Relaxed structures from a DFT study of one N2 molecule in amorphous ZrO2

They can include metastable forms, forms that only their symmetry keeps from distorting, and reference structures, such as a clean host or a free molecule. Many lattices were held, and may come from another functional. Learned potentials proposed many of the starting structures, and made any amorphous part.

A cell of the film with one added N2 (2 N, 72 O and 36 Zr atoms), relaxed in r2SCAN+rVV10:
110
Lattice="10.782 -0.2417 0.271 -0.2384 11.3992 0.0377 0.2715 0.0354 10.8581" pbc="T T T"
Zr 9.691 2.321 0.263
O 2.549 5.674 0.395
Zr 7.64 8.991 0.357
Zr 3.754 1.056 0.593
O 3.271 3.065 0.624
Zr 0.062 10.769 0.587
O 5.707 7.869 0.785
O 5.709 4.671 1.096
O 8.019 6.974 1.087
O 5.636 1.891 1.318
O 1.445 9.399 1.299
Zr 0.787 4.854 1.362
Zr 2.599 7.635 1.377
O 9.461 9.083 1.416
O 6.611 10.333 1.778
O 9.361 0.703 1.871
O 1.199 0.403 2.082
O 9.697 5.301 2.07
O 0.905 6.877 2.087
O 3.735 11.04 2.058
Zr 7.3 0.957 2.166
O 10.41 2.94 2.207
Zr 6.293 6.342 2.18
Zr 3.993 4.126 2.313
O 3.981 6.318 2.379
Zr 9.662 7.335 2.712
O 2.018 4.471 2.929
O 3.319 8.638 3.088
O 7.41 2.82 3.217
Zr 5.087 10.007 3.159
Zr 1.851 10.246 3.229
O 4.265 2.619 3.533
O 7.852 6.127 3.592
O 5.757 7.876 3.554
O 0.289 8.948 3.604
Zr 10.586 1.138 3.651
Zr 8.905 4.174 3.675
O 6.29 0.368 3.863
O 5.32 4.954 3.88
O 8.572 8.49 4.028
O 1.582 2.209 4.129
Zr 3.936 6.877 4.387
O 9.114 -0.05 4.573
O 10.403 5.381 4.68
O 3.272 10.875 4.681
O 0.663 11.269 4.705
O 9.999 2.731 4.762
Zr 5.763 2.996 4.758
Zr 1.165 4.136 4.85
Zr 7.059 7.93 5.226
O 5.754 9.677 5.202
Zr 9.908 9.559 5.339
O 2.507 5.843 5.429
O 8.098 4.284 5.631
Zr 7.369 -0.116 5.723
Zr 2.366 1.22 5.715
O 3.209 8.345 5.719
O 7.2 1.908 5.892
O 4.385 1.598 6.055
O 5.129 6.703 6.136
O 2.231 3.27 6.29
O 10.147 7.671 6.346
O 7.961 9.445 6.297
Zr 4.118 10.084 6.421
Zr 9.443 5.713 6.499
O 5.429 3.823 6.678
O 7.617 6.704 6.706
O 10.566 3.951 6.954
O 0.948 1.386 7.229
Zr 8.546 2.786 7.195
Zr 2.996 6.87 7.245
O 10.389 10.018 7.319
O 5.727 11.291 7.441
O 8.615 0.514 7.546
O 2.72 11.043 7.506
Zr 6.152 5.481 7.564
Zr 4.948 2.141 7.922
Zr 1.074 3.332 8.078
O 8.06 4.619 8.141
O 1.655 8.109 8.128
O 4.206 8.84 8.081
O 2.114 5.193 8.246
Zr 10.426 8.235 8.308
O 10.067 6.155 8.43
Zr 10.393 0.12 8.635
O 7.026 2.261 8.568
O 3.099 2.703 8.73
O 4.374 6.234 8.667
O 9.892 2.329 8.897
Zr 7.207 0.162 9.143
Zr 2.536 9.832 9.15
O 5.34 3.952 9.27
O 6.74 6.484 9.373
O 0.468 10.004 9.443
O 8.891 8.043 9.648
Zr 3.407 4.526 9.71
Zr 5.299 7.966 9.705
O 6.396 9.639 9.726
O 5.291 1.052 9.827
Zr 8.598 5.915 9.833
O 8.684 10.69 10.012
O 0.367 1.101 10.214
O 0.817 3.929 10.307
N 0.946 7.3 10.481
O 3.5 8.477 10.473
O 2.517 11.323 10.474
Zr 6.662 3.129 10.656
N 10.771 6.49 10.656
O 8.508 4.055 10.818
O 7.988 1.505 10.9

A cell of the film with one added N2 (2 N, 72 O and 36 Zr atoms), relaxed in r2SCAN+rVV10:
110
Lattice="10.782 -0.2417 0.271 -0.2384 11.3992 0.0377 0.2715 0.0354 10.8581" pbc="T T T"
Zr 9.643 2.315 0.261
Zr 7.563 9.031 0.322
O 2.56 5.556 0.514
Zr 3.749 0.972 0.579
O 3.268 2.977 0.601
Zr 0.072 10.861 0.578
O 5.439 7.98 0.877
Zr 0.443 5.153 1.102
O 7.859 7.081 1.142
O 5.554 4.624 1.161
O 5.62 1.788 1.344
O 1.259 9.267 1.328
Zr 2.651 7.646 1.399
O 9.356 9.299 1.371
O 6.661 10.304 1.748
O 9.465 0.733 1.876
O 3.74 10.859 1.995
O 1.261 0.38 2.121
O 10.169 3.212 2.069
Zr 6.225 6.328 2.068
Zr 7.348 0.924 2.197
Zr 3.593 4.321 2.156
O 1.044 6.854 2.195
O 3.982 6.33 2.412
Zr 9.999 7.624 2.44
O 9.53 5.631 2.471
O 1.748 4.42 2.867
Zr 5.137 9.841 3.068
N 3.859 1.783 3.174
O 3.283 8.596 3.151
O 7.464 2.687 3.294
Zr 1.849 10.217 3.271
O 5.761 7.742 3.566
Zr 10.596 1.036 3.711
Zr 8.989 4.181 3.67
O 7.09 5.3 3.67
O 0.276 8.941 3.651
O 6.272 0.193 3.796
N 4.617 2.061 3.946
O 4.522 4.531 4.019
O 8.596 8.009 4.058
O 1.609 2.116 4.168
O 9.045 -0.141 4.511
Zr 3.847 6.823 4.473
O 10.043 2.67 4.708
O 3.156 10.855 4.696
O 0.547 11.202 4.743
Zr 6.235 3.659 4.796
Zr 1.147 4.087 4.872
O 10.38 5.265 4.864
O 5.652 9.602 5.172
Zr 6.978 7.871 5.279
Zr 9.822 9.422 5.397
O 2.398 5.84 5.503
Zr 7.29 -0.1 5.655
O 8.076 4.213 5.695
O 3.198 8.294 5.781
Zr 2.198 1.091 5.856
O 7.038 1.927 5.919
O 5.167 6.6 6.095
O 7.887 9.414 6.215
O 2.187 3.173 6.333
O 4.156 1.181 6.39
O 10.171 7.615 6.436
Zr 4.066 10.153 6.45
Zr 9.444 5.676 6.629
O 5.444 3.854 6.743
O 7.612 6.668 6.768
O 10.494 3.842 7.013
O 0.82 1.361 7.302
Zr 8.479 2.733 7.287
Zr 2.94 6.85 7.309
O 10.262 9.952 7.349
O 2.395 10.762 7.436
O 5.774 11.131 7.418
O 8.555 0.513 7.503
Zr 6.199 5.496 7.768
Zr 4.914 2.193 7.918
Zr 1.002 3.296 8.126
O 4.181 8.87 8.116
O 8.048 4.584 8.222
O 2.105 5.143 8.243
O 1.626 8.01 8.262
Zr 10.429 8.176 8.413
O 10.109 6.114 8.524
O 6.966 2.23 8.648
Zr 10.292 0.053 8.657
O 4.351 6.228 8.703
O 3.074 2.681 8.753
O 9.781 2.293 8.951
Zr 7.111 0.129 9.096
Zr 2.447 9.759 9.163
O 5.315 3.964 9.343
O 6.742 6.517 9.544
O 0.383 9.998 9.469
Zr 3.351 4.483 9.714
Zr 5.234 7.952 9.736
O 8.844 8.087 9.651
O 5.188 0.967 9.772
O 6.318 9.636 9.766
O 8.574 10.739 9.997
Zr 8.825 5.998 10.086
O 0.367 1.112 10.177
O 0.8 3.9 10.233
O 3.348 8.337 10.425
O 2.448 11.24 10.528
Zr 6.637 3.151 10.747
O 7.974 1.541 10.985
O 8.447 4.103 10.957
O 10.591 6.41 11.126

A cell of the film with one added N2 (2 N, 72 O and 36 Zr atoms), relaxed in r2SCAN+rVV10:
110
Lattice="10.782 -0.2417 0.271 -0.2384 11.3992 0.0377 0.2715 0.0354 10.8581" pbc="T T T"
O 2.54 5.714 0.322
Zr 7.771 9.164 0.359
O 3.335 3.003 0.529
Zr 0.259 10.713 0.583
Zr 3.842 1.012 0.665
O 9.949 6.144 0.735
O 7.538 7.232 0.909
O 4.964 7.616 0.905
O 5.554 4.643 1.043
Zr 0.678 5.083 1.05
Zr 2.764 7.594 1.363
O 1.466 9.222 1.429
O 5.612 1.886 1.453
O 9.52 9.173 1.505
O 6.67 10.307 1.855
O 9.379 0.996 2.034
O 10.022 3.541 1.989
Zr 6.181 6.27 2.133
O 3.79 10.986 2.081
O 1.196 0.286 2.172
Zr 7.316 0.969 2.228
O 0.956 6.801 2.159
Zr 3.865 4.055 2.292
O 3.818 6.132 2.56
Zr 9.845 7.399 2.608
O 1.848 4.315 2.718
O 8.149 5.881 2.941
O 3.394 8.589 3.145
Zr 5.111 9.982 3.205
O 7.342 2.772 3.313
Zr 1.876 10.121 3.301
O 4.134 2.648 3.63
O 5.836 7.788 3.571
Zr 8.821 4.135 3.712
O 0.284 8.866 3.667
Zr 10.596 0.955 3.763
O 5.494 4.896 3.816
O 6.302 0.37 3.92
O 1.57 2.09 4.076
O 8.613 8.156 4.175
Zr 3.976 6.885 4.437
O 10.046 2.675 4.642
O 10.354 5.35 4.61
O 3.341 10.857 4.604
O 8.857 11.209 4.646
Zr 5.743 3.014 4.719
Zr 1.147 4.102 4.669
O 0.654 11.154 4.776
O 5.754 9.682 5.221
O 2.541 5.822 5.394
Zr 7.002 7.962 5.351
Zr 9.893 9.426 5.433
O 8.113 4.277 5.631
Zr 2.354 1.19 5.689
O 3.246 8.343 5.742
Zr 7.373 -0.098 5.765
O 7.103 1.924 6.001
O 4.354 1.473 6.117
O 2.178 3.265 6.157
O 5.219 6.724 6.157
O 10.282 7.61 6.431
O 7.933 9.431 6.369
Zr 4.098 10.135 6.42
O 5.438 3.881 6.631
Zr 9.502 5.705 6.556
O 7.706 6.694 6.719
O 10.549 3.925 6.893
O 2.336 10.663 7.135
Zr 8.564 2.806 7.234
Zr 3.015 6.861 7.242
O 1.009 1.407 7.274
O 10.289 9.981 7.386
O 8.648 0.549 7.532
O 5.785 11.258 7.496
Zr 6.256 5.507 7.638
Zr 5.116 2.233 7.831
Zr 1.088 3.422 8
O 8.121 4.618 8.133
O 4.276 8.921 8.106
O 2.114 5.268 8.208
O 1.701 8.053 8.188
Zr 10.498 8.196 8.397
O 3.202 2.992 8.482
Zr 10.425 0.141 8.643
N 3.618 0.527 8.575
O 7.098 2.269 8.622
O 10.116 6.141 8.564
O 4.413 6.257 8.652
O 9.922 2.341 8.904
Zr 2.547 9.752 9.099
Zr 7.207 0.169 9.158
N 2.806 1.1 9.15
O 5.435 4.001 9.231
O 6.798 6.579 9.378
O 0.517 10.02 9.434
Zr 3.484 4.598 9.66
O 9.012 8.126 9.735
Zr 5.285 7.95 9.777
O 5.433 1.164 9.947
O 6.345 9.673 9.969
O 8.684 10.739 9.961
Zr 8.744 6.019 10.07
O 0.886 3.872 10.19
O 0.297 1.048 10.323
O 3.312 8.356 10.338
Zr 6.614 3.106 10.696
O 8.412 4.058 10.819
O 2.541 11.037 10.762
O 7.985 1.494 10.977
Zr 9.922 2.426 11.107

A cell of the film with one added N2 (2 N, 72 O and 36 Zr atoms), relaxed in r2SCAN+rVV10:
110
Lattice="10.782 -0.2417 0.271 -0.2384 11.3992 0.0377 0.2715 0.0354 10.8581" pbc="T T T"
Zr 7.764 9.19 0.332
O 2.535 5.719 0.359
O 3.312 3.033 0.598
Zr 0.245 10.83 0.582
Zr 3.802 1.041 0.681
O 9.939 6.129 0.73
O 5.01 7.667 0.933
O 7.625 7.278 1.003
O 5.562 4.644 1.094
Zr 0.673 5.1 1.093
Zr 2.745 7.628 1.399
O 1.519 9.348 1.357
O 5.634 1.863 1.463
O 9.526 9.236 1.459
O 6.671 10.31 1.834
O 9.425 0.954 1.993
O 10.026 3.525 2.021
Zr 6.198 6.292 2.14
O 0.916 6.884 2.122
O 3.77 10.98 2.086
O 1.25 0.38 2.162
Zr 7.328 0.974 2.236
Zr 3.84 4.094 2.323
Zr 9.765 7.449 2.544
O 3.81 6.174 2.552
O 1.826 4.371 2.776
O 8.13 5.86 2.973
O 3.373 8.611 3.181
Zr 5.122 9.966 3.174
O 7.335 2.776 3.328
Zr 1.872 10.177 3.281
O 4.15 2.655 3.596
O 5.828 7.782 3.58
O 0.239 8.952 3.577
Zr 8.829 4.126 3.737
Zr 10.59 0.98 3.777
O 6.29 0.33 3.9
O 5.417 4.953 3.88
O 1.577 2.133 4.125
O 8.591 8.163 4.157
Zr 3.995 6.815 4.452
O 9.068 -0.165 4.584
O 10.372 5.331 4.634
O 10.025 2.66 4.702
Zr 1.157 4.124 4.748
O 3.284 10.911 4.68
Zr 5.717 3.033 4.76
O 0.633 11.189 4.762
O 5.679 9.651 5.222
O 2.555 5.757 5.416
Zr 6.986 7.965 5.359
Zr 9.871 9.447 5.402
O 8.115 4.314 5.649
Zr 2.392 1.224 5.685
O 3.167 8.237 5.734
Zr 7.31 -0.088 5.756
O 4.444 1.679 6.034
O 7.141 1.946 5.964
O 2.215 3.251 6.238
O 5.232 6.747 6.189
O 7.903 9.457 6.326
O 10.298 7.624 6.403
Zr 3.972 9.941 6.401
Zr 9.513 5.714 6.561
O 5.461 3.958 6.673
O 7.724 6.739 6.759
O 10.584 3.94 6.927
O 2.156 10.326 7.137
O 0.98 1.371 7.242
Zr 8.571 2.817 7.226
Zr 3.004 6.807 7.304
O 10.205 9.978 7.378
O 8.618 0.564 7.535
O 5.782 11.254 7.479
Zr 6.281 5.553 7.679
Zr 5.091 2.347 7.868
N 3.33 0.646 7.951
Zr 1.105 3.344 8.051
O 8.128 4.637 8.149
O 4.222 8.799 8.108
O 2.157 5.174 8.226
O 1.663 7.923 8.306
Zr 10.49 8.204 8.382
Zr 10.399 0.133 8.619
O 7.084 2.3 8.61
O 10.118 6.152 8.557
N 4.038 0.096 8.65
O 3.177 2.816 8.696
O 4.411 6.236 8.702
O 9.908 2.349 8.897
Zr 7.192 0.204 9.141
Zr 2.477 9.682 9.162
O 5.418 4.023 9.272
O 6.803 6.58 9.454
O 0.469 10.009 9.461
Zr 3.459 4.554 9.721
O 8.99 8.128 9.711
Zr 5.283 7.949 9.796
O 6.332 9.69 9.938
O 5.424 1.272 9.975
O 8.667 10.777 9.962
Zr 8.768 6.014 10.068
O 0.342 1.111 10.25
O 0.871 3.9 10.225
O 3.331 8.348 10.382
O 2.515 11.264 10.593
Zr 6.61 3.112 10.731
O 8.42 4.065 10.83
O 7.992 1.513 10.986
Zr 9.92 2.445 11.109

A cell of the film (72 O and 36 Zr atoms), relaxed in r2SCAN+rVV10:
108
Lattice="10.782 -0.2417 0.271 -0.2384 11.3992 0.0377 0.2715 0.0354 10.8581" pbc="T T T"
Zr 9.644 2.333 0.259
O 10.248 6.408 0.307
Zr 7.693 9.125 0.332
O 2.555 5.581 0.501
Zr 3.759 0.964 0.557
O 3.192 2.92 0.594
Zr 0.134 10.871 0.559
O 4.944 7.632 0.901
O 5.467 4.602 1.137
Zr 0.452 5.185 1.098
O 7.641 7.151 1.058
O 5.578 1.816 1.392
Zr 2.767 7.593 1.371
O 1.296 9.257 1.361
O 9.422 9.32 1.416
O 6.613 10.27 1.801
O 9.471 0.758 1.875
O 10.131 3.284 2.027
O 3.713 10.948 2.03
O 1.275 0.402 2.101
Zr 6.121 6.293 2.087
Zr 7.338 0.928 2.194
Zr 3.606 4.093 2.237
O 1.095 6.845 2.202
O 9.459 5.712 2.511
Zr 10.108 7.65 2.486
O 3.957 6.077 2.73
O 1.709 4.392 2.819
O 3.313 8.634 3.13
Zr 5.097 9.98 3.173
O 7.583 2.636 3.281
Zr 1.883 10.254 3.256
O 5.763 7.821 3.532
Zr 10.633 1.051 3.7
Zr 8.979 4.21 3.678
O 6.87 5.18 3.694
O 0.359 8.929 3.708
O 4.475 3.383 3.849
O 6.297 0.282 3.86
O 1.698 2.126 4.094
O 8.64 8.046 4.052
O 9.098 -0.139 4.542
Zr 3.827 7.091 4.527
O 10.132 2.715 4.647
O 3.27 10.876 4.645
O 0.611 11.228 4.729
Zr 6.226 3.411 4.76
Zr 1.189 4.12 4.812
O 10.415 5.291 4.859
Zr 7.009 7.898 5.238
O 5.671 9.62 5.215
Zr 9.873 9.438 5.4
O 2.495 5.863 5.461
Zr 7.346 -0.12 5.691
O 8.136 4.172 5.67
Zr 2.28 1.173 5.785
O 3.071 8.426 5.836
O 7.095 1.899 5.949
O 5.116 6.712 6.114
O 7.925 9.402 6.225
O 2.205 3.214 6.304
O 4.236 1.21 6.37
O 10.163 7.616 6.439
Zr 4.083 10.232 6.484
Zr 9.45 5.667 6.619
O 5.46 3.867 6.701
O 7.599 6.627 6.672
O 10.494 3.851 7.018
O 0.832 1.391 7.231
Zr 8.496 2.762 7.31
Zr 2.932 6.848 7.309
O 10.294 9.966 7.34
O 2.417 10.838 7.432
O 8.574 0.513 7.526
O 5.82 11.103 7.457
Zr 6.184 5.521 7.723
Zr 4.915 2.241 7.927
Zr 1.014 3.308 8.106
O 4.189 8.905 8.125
O 8.026 4.601 8.204
O 2.099 5.162 8.233
O 1.606 8.02 8.231
Zr 10.419 8.18 8.402
O 10.067 6.13 8.536
Zr 10.342 0.086 8.63
O 6.97 2.234 8.655
O 3.073 2.7 8.739
O 4.335 6.233 8.695
O 9.798 2.304 8.953
Zr 7.115 0.138 9.118
Zr 2.433 9.762 9.128
O 5.301 3.978 9.333
O 6.729 6.569 9.46
O 0.378 10.01 9.458
O 8.838 8.127 9.649
Zr 3.337 4.508 9.733
O 5.204 0.988 9.766
Zr 5.195 7.953 9.751
O 6.285 9.649 9.957
O 8.605 10.773 9.998
Zr 8.773 6.031 10.093
O 0.387 1.134 10.172
O 0.803 3.927 10.221
O 3.246 8.327 10.37
O 2.454 11.219 10.52
Zr 6.609 3.158 10.755
O 8.4 4.125 10.944
O 7.951 1.548 10.996

A cell of the film with one added N2 (2 N, 72 O and 36 Zr atoms), relaxed in r2SCAN+rVV10:
110
Lattice="10.8604 0.1515 -0.11 0.1508 10.7587 0.045 -0.1126 0.0447 11.4632" pbc="T T T"
O 4.869 6.285 0.009
O 1.893 2.742 0.079
O 10.136 8.802 0.202
Zr 8.13 9.251 0.301
O 0.117 0.549 0.4
O 10.013 3.059 0.386
Zr 10.309 5.072 0.447
Zr 6.901 5.753 0.559
Zr 3.596 7.68 0.754
N 3.527 4.245 1.146
O 6.714 10.48 1.143
O 6.124 3.783 1.216
O 7.693 7.582 1.307
Zr 4.709 10.688 1.392
Zr 0.909 1.904 1.629
O 1.747 9.095 1.56
O 8.576 4.924 1.798
O 10.604 6.743 1.847
O 9.062 10.29 1.895
O 2.782 0.917 2.075
N 2.96 4.49 2.073
Zr 10.616 8.939 2.334
O 0.402 4.034 2.355
O 2.848 6.864 2.463
O 4.428 8.826 2.45
O 6.183 6.081 2.689
O 5.381 1.08 2.925
Zr 7.438 0.413 2.962
O 10.269 1.768 2.968
O 7.681 2.462 3.058
Zr 8.521 6.556 3.118
Zr 1.271 5.802 3.245
Zr 6.171 3.903 3.296
Zr 9.451 3.561 3.406
O 9.226 8.359 3.638
Zr 2.522 8.944 3.586
Zr 3.595 1.643 3.844
O 4.329 3.497 3.818
O 6.713 9.455 3.839
O 0.813 10.175 3.784
O 0.974 7.677 4.007
Zr 5.494 7.691 4.078
O 1.71 2.372 4.248
O 7.867 4.796 4.209
O 10.208 5.61 4.252
O 3.639 10.411 4.621
O 8.838 10.857 4.721
O 7.417 7.135 4.802
Zr 10.611 0.893 4.885
O 3.586 7.823 4.985
O 1.903 5.222 5.15
O 9.703 2.809 5.281
O 5.232 5.995 5.311
Zr 8.085 9.028 5.381
O 6.366 3.47 5.577
O 3.763 1.843 5.972
Zr 7.074 5.392 6.044
Zr 2.122 3.271 6.057
O 5.887 8.793 6.146
Zr 10.783 6.19 6.182
O 9.778 7.961 6.172
Zr 3.46 6.337 6.416
Zr 4.64 10.432 6.414
O 6.079 0.915 6.65
O 0.801 1.728 6.624
O 10.897 10.323 6.724
O 3.716 4.306 6.912
O 9.062 5.001 6.856
Zr 5.271 2.859 7.075
O 1.596 6.891 7.183
O 0.767 4.286 7.328
Zr 9.941 3.169 7.369
O 7.561 6.923 7.44
O 8.066 9.626 7.394
O 3.07 10.347 7.67
O 8.748 1.611 7.922
O 6.269 4.662 7.909
O 4.602 7.07 7.998
Zr 9.987 8.966 7.967
Zr 1.108 0.387 8.201
Zr 6.372 8.245 8.323
Zr 7.218 0.52 8.527
O 10.1 6.875 8.539
O 5.419 10.065 8.531
O 2.888 1.99 8.58
O 5.666 1.871 8.936
Zr 8.241 5.581 9
O 0.95 8.743 9.031
O 0.371 2.229 9.111
O 9.135 3.807 9.223
O 2.849 5.464 9.193
Zr 1.246 6.672 9.293
Zr 4.917 5.518 9.447
O 10.299 10.681 9.44
Zr 3.884 0.385 9.557
Zr 2.155 3.503 9.803
O 6.571 6.89 9.83
O 7.604 9.447 9.792
O 1.989 0.093 10.1
O 4.292 3.696 10.111
Zr 9.673 1.87 10.273
O 6.743 4.522 10.354
O 7.662 1.445 10.491
O 0.648 5.056 10.474
Zr 5.979 2.722 10.918
O 8.725 6.056 10.931
O 1.925 7.584 10.997
Zr 0.86 9.545 11.027
O 4.518 1.318 11.287
O 4.152 9.468 11.263

A cell of the film with one added N2 (2 N, 72 O and 36 Zr atoms), relaxed in r2SCAN+rVV10:
110
Lattice="10.8604 0.1515 -0.11 0.1508 10.7587 0.045 -0.1126 0.0447 11.4632" pbc="T T T"
O 4.942 6.297 -0.02
O 10.193 8.785 0.163
Zr 8.186 9.239 0.246
O 2.02 2.856 0.397
O 10.046 3.036 0.448
O 0.205 0.531 0.486
Zr 10.326 5.054 0.491
Zr 6.932 5.771 0.553
Zr 3.553 7.534 0.741
O 6.729 10.395 1.107
O 6.127 3.842 1.217
O 7.752 7.601 1.298
Zr 4.735 10.598 1.34
O 1.817 8.969 1.522
Zr 0.939 1.873 1.776
O 8.576 4.92 1.825
O 9.067 10.272 1.84
O 10.545 6.723 1.856
O 2.761 6.211 1.986
O 2.792 0.658 2.181
Zr 10.652 8.932 2.27
O 0.39 4.033 2.446
O 4.385 8.7 2.375
O 6.208 6.133 2.683
Zr 7.462 0.437 2.917
O 5.403 1.074 2.866
O 10.166 1.791 2.987
O 7.617 2.5 3.061
Zr 8.551 6.576 3.123
Zr 1.289 5.788 3.213
Zr 6.1 3.979 3.271
Zr 9.398 3.576 3.433
Zr 2.55 9.164 3.506
O 4.207 3.556 3.605
O 0.768 10.285 3.613
O 9.316 8.37 3.651
Zr 3.659 1.658 3.799
O 1.108 7.74 3.783
O 6.739 9.488 3.853
Zr 5.524 7.728 4.042
O 1.689 2.258 4.189
O 7.839 4.814 4.222
O 10.182 5.665 4.317
O 3.561 7.629 4.61
O 3.768 10.407 4.64
O 8.85 10.887 4.664
O 7.452 7.173 4.818
Zr 10.608 0.929 4.892
O 1.949 5.202 5.088
O 9.694 2.795 5.319
O 5.259 6.005 5.293
Zr 8.197 9.052 5.342
O 6.246 3.503 5.537
O 3.765 1.906 5.922
N 1.591 9.208 5.923
Zr 2.102 3.291 6.009
Zr 7.061 5.394 6.039
O 5.687 8.751 6.152
Zr 10.677 6.181 6.254
Zr 3.465 6.341 6.287
O 9.852 8.046 6.275
N 2.383 8.694 6.522
Zr 4.684 10.51 6.457
O 0.858 1.715 6.623
O 6.078 0.989 6.686
O 3.678 4.353 6.889
O 9.015 4.968 6.905
O 10.627 10.509 6.901
Zr 5.226 2.915 7.106
O 0.703 4.239 7.233
O 1.58 6.646 7.24
O 7.94 9.683 7.275
Zr 9.936 3.157 7.421
O 7.579 6.934 7.414
O 3.148 10.568 7.759
O 6.25 4.66 7.908
O 8.736 1.609 7.994
O 4.567 7.01 7.971
Zr 6.312 8.211 8.23
Zr 9.786 9.023 8.184
Zr 1.052 0.445 8.254
Zr 7.201 0.541 8.531
O 10.04 6.869 8.594
O 5.489 10.065 8.617
O 2.931 2.126 8.698
O 5.667 1.917 8.975
Zr 8.232 5.582 9.019
O 0.894 8.748 8.956
O 0.371 2.246 9.177
O 9.126 3.798 9.265
O 2.842 5.427 9.327
Zr 1.213 6.643 9.29
Zr 4.908 5.524 9.469
O 10.348 10.716 9.549
Zr 3.898 0.418 9.591
O 7.955 9.347 9.63
O 6.578 6.918 9.788
Zr 2.213 3.52 10.035
O 1.986 0.159 10.112
O 4.306 3.743 10.308
O 6.751 4.531 10.349
Zr 9.669 1.862 10.351
O 7.661 1.373 10.545
O 0.624 5.03 10.492
O 1.963 7.637 10.884
Zr 5.983 2.738 10.973
O 8.734 6.032 10.955
Zr 0.933 9.55 11.01
O 4.126 9.482 11.204
O 4.529 1.331 11.345

A cell of the film with one added N2 (2 N, 72 O and 36 Zr atoms), relaxed in r2SCAN+rVV10:
110
Lattice="10.8604 0.1515 -0.11 0.1508 10.7587 0.045 -0.1126 0.0447 11.4632" pbc="T T T"
N 5.649 8.529 0.078
O 3.463 9.449 0.119
O 10.322 8.881 0.196
O 2.065 2.95 0.278
Zr 8.33 9.304 0.263
O 0.303 0.551 0.401
O 10.101 3.04 0.363
Zr 10.37 5.077 0.464
Zr 6.971 5.717 0.477
Zr 3.507 7.404 0.89
O 6.164 3.78 1.147
O 6.747 10.421 1.136
O 7.868 7.593 1.21
Zr 4.651 10.592 1.374
Zr 0.962 1.955 1.642
O 8.613 4.891 1.76
O 1.751 8.837 1.776
O 10.598 6.713 1.882
O 9.119 10.3 1.9
O 2.763 0.841 2.09
O 2.902 6.218 2.32
Zr 10.667 8.893 2.329
O 0.423 4.023 2.379
O 4.348 8.673 2.519
O 6.258 6.131 2.593
O 5.352 1.046 2.848
Zr 7.41 0.401 2.92
O 10.337 1.774 3.004
O 7.675 2.459 3.008
Zr 8.563 6.559 3.061
Zr 6.173 3.977 3.196
Zr 1.287 5.693 3.325
Zr 9.45 3.539 3.413
O 4.287 3.599 3.511
O 9.3 8.332 3.673
Zr 2.502 9.031 3.716
Zr 3.607 1.759 3.77
O 6.715 9.454 3.843
O 0.778 10.147 3.885
O 7.891 4.826 4.146
O 1.075 7.585 4.056
Zr 5.514 7.713 4.076
O 1.776 2.485 4.3
O 10.22 5.575 4.296
O 3.665 10.49 4.604
O 8.807 10.86 4.692
O 7.45 7.147 4.756
Zr 10.531 0.878 4.931
O 3.608 7.849 4.996
O 1.976 5.209 5.224
O 9.626 2.796 5.297
O 5.263 6.017 5.279
O 6.351 3.523 5.415
Zr 8.173 9.003 5.367
O 3.877 1.93 5.864
Zr 7.127 5.423 5.972
O 5.866 8.782 6.143
Zr 2.187 3.249 6.18
Zr 10.824 6.254 6.176
O 9.809 7.983 6.276
Zr 4.725 10.492 6.326
Zr 3.478 6.351 6.402
O 6.153 0.974 6.575
O 0.767 1.735 6.613
O 10.798 10.321 6.787
O 3.82 4.369 6.935
O 9.091 5.043 6.856
Zr 5.368 2.928 6.972
O 1.648 6.911 7.219
O 0.768 4.325 7.334
O 8.038 9.684 7.298
Zr 9.972 3.211 7.359
O 7.579 6.966 7.377
O 3.117 10.504 7.567
O 6.363 4.652 7.827
O 8.818 1.59 7.888
O 4.621 7.054 8.023
Zr 1.046 0.378 8.159
Zr 6.359 8.243 8.233
Zr 9.872 8.998 8.19
O 2.893 2.258 8.331
Zr 7.267 0.552 8.449
O 5.473 10.176 8.482
O 10.092 6.922 8.626
O 5.745 1.981 8.86
Zr 8.271 5.561 8.947
O 0.419 2.267 9.127
O 1.019 8.765 9.104
O 9.124 3.758 9.189
Zr 3.892 0.728 9.258
O 2.861 5.434 9.251
Zr 1.251 6.687 9.303
Zr 4.935 5.418 9.416
O 10.41 10.735 9.458
O 8.028 9.334 9.625
O 6.639 6.745 9.722
Zr 2.122 3.562 9.901
O 2.076 0.312 9.966
O 4.274 3.597 10.207
Zr 9.721 1.854 10.258
O 6.761 4.431 10.295
O 0.609 5.005 10.402
N 5.727 8.691 10.446
O 7.7 1.344 10.469
Zr 6 2.66 10.937
O 8.764 5.965 10.902
O 1.857 7.41 11.099
Zr 1.226 9.589 11.097
O 4.638 1.07 11.16
O 4.773 6.205 11.4
